Relaxed structures: Nb(110) on Ti-ended Ti3AlC2(0001) (312 MAX structure)

The metal film is strained to fit the substrate, and the learned potential PET-MAD placed it. DFT then relaxed the substrate's upper half and the film's two nearest planes, with the rest of the film rigid.

The substrate's slab alone (16 Al, 32 C and 48 Ti atoms), relaxed in r2SCAN+rVV10:
96
Lattice="4.5959 -2.6534 0 6.1278 10.6137 0 0 0 37.1594" pbc="T T F"
Al 0 0 5.5
Al 3.064 0 5.5
Al 1.532 2.653 5.5
Al 4.596 2.653 5.5
Al 3.064 5.307 5.5
Al 6.128 5.307 5.5
Al 4.596 7.96 5.5
Al 7.66 7.96 5.5
Ti 3.064 -1.769 7.735
Ti 1.532 0.884 7.735
Ti 4.596 0.884 7.735
Ti 3.064 3.538 7.735
Ti 6.128 3.538 7.735
Ti 4.596 6.191 7.735
Ti 7.66 6.191 7.735
Ti 6.128 8.845 7.735
C 1.532 -0.884 8.824
C 4.596 -0.884 8.824
C 3.064 1.769 8.824
C 6.128 1.769 8.824
C 4.596 4.422 8.824
C 7.66 4.422 8.824
C 6.128 7.076 8.824
C 9.192 7.076 8.824
Ti 0 0 10.104
Ti 3.064 0 10.104
Ti 1.532 2.653 10.104
Ti 4.596 2.653 10.104
Ti 3.064 5.307 10.104
Ti 6.128 5.307 10.104
Ti 4.596 7.96 10.104
Ti 7.66 7.96 10.104
C 3.064 -1.769 11.401
C 1.532 0.884 11.401
C 4.596 0.884 11.401
C 3.064 3.538 11.401
C 6.128 3.538 11.401
C 4.596 6.191 11.401
C 7.66 6.191 11.401
C 6.128 8.845 11.401
Ti 1.532 -0.884 12.473
Ti 4.596 -0.884 12.473
Ti 3.064 1.769 12.473
Ti 6.128 1.769 12.473
Ti 4.596 4.423 12.473
Ti 7.66 4.422 12.473
Ti 6.128 7.076 12.473
Ti 9.192 7.076 12.473
Al 0 0 14.757
Al 3.064 0 14.757
Al 1.532 2.653 14.757
Al 4.596 2.653 14.757
Al 3.064 5.307 14.757
Al 6.128 5.307 14.757
Al 4.596 7.96 14.757
Al 7.66 7.96 14.757
Ti 1.532 -0.884 17.043
Ti 4.595 -0.884 17.043
Ti 3.064 1.769 17.043
Ti 6.128 1.769 17.043
Ti 4.596 4.423 17.043
Ti 7.66 4.423 17.043
Ti 6.128 7.076 17.043
Ti 9.191 7.076 17.043
C 3.064 -1.769 18.118
C 1.532 0.885 18.118
C 4.596 0.885 18.118
C 3.064 3.538 18.118
C 6.128 3.538 18.118
C 4.596 6.192 18.118
C 7.66 6.192 18.118
C 6.128 8.845 18.118
Ti 0 0 19.396
Ti 3.064 0 19.396
Ti 1.532 2.654 19.396
Ti 4.596 2.654 19.396
Ti 3.064 5.307 19.396
Ti 6.128 5.307 19.396
Ti 4.596 7.961 19.396
Ti 7.66 7.961 19.396
C 1.532 -0.884 20.725
C 4.596 -0.884 20.725
C 3.064 1.769 20.725
C 6.128 1.769 20.725
C 4.596 4.423 20.725
C 7.66 4.422 20.725
C 6.128 7.076 20.725
C 9.192 7.076 20.725
Ti 3.064 -1.769 21.748
Ti 1.532 0.884 21.748
Ti 4.596 0.884 21.748
Ti 3.064 3.538 21.748
Ti 6.128 3.538 21.748
Ti 4.596 6.191 21.748
Ti 7.66 6.191 21.748
Ti 6.128 8.845 21.748

The strained film alone (36 Nb atoms), relaxed in r2SCAN+rVV10:
36
Lattice="4.5959 -2.6534 0 6.1278 10.6137 0 0 0 37.1594" pbc="T T F"
Nb 3.954 -1.262 23.872
Nb 2.082 1.392 23.872
Nb 4.806 1.392 23.872
Nb 2.933 4.045 23.872
Nb 5.657 4.045 23.872
Nb 8.38 4.045 23.872
Nb 6.508 6.699 23.872
Nb 9.231 6.699 23.872
Nb 7.359 9.352 23.872
Nb 0.292 0.066 26.228
Nb 3.015 0.066 26.228
Nb 5.739 0.066 26.228
Nb 3.866 2.719 26.228
Nb 6.59 2.719 26.228
Nb 4.717 5.372 26.228
Nb 7.441 5.372 26.228
Nb 5.568 8.026 26.228
Nb 8.292 8.026 26.228
Nb 3.949 -1.26 28.648
Nb 2.077 1.393 28.648
Nb 4.8 1.393 28.648
Nb 2.928 4.047 28.648
Nb 5.651 4.047 28.648
Nb 8.375 4.047 28.648
Nb 6.503 6.7 28.648
Nb 9.226 6.7 28.648
Nb 7.354 9.354 28.648
Nb 0.29 0.067 30.978
Nb 3.013 0.067 30.978
Nb 5.737 0.067 30.978
Nb 3.864 2.72 30.978
Nb 6.588 2.72 30.978
Nb 4.715 5.374 30.978
Nb 7.439 5.374 30.978
Nb 5.566 8.027 30.978
Nb 8.29 8.027 30.978
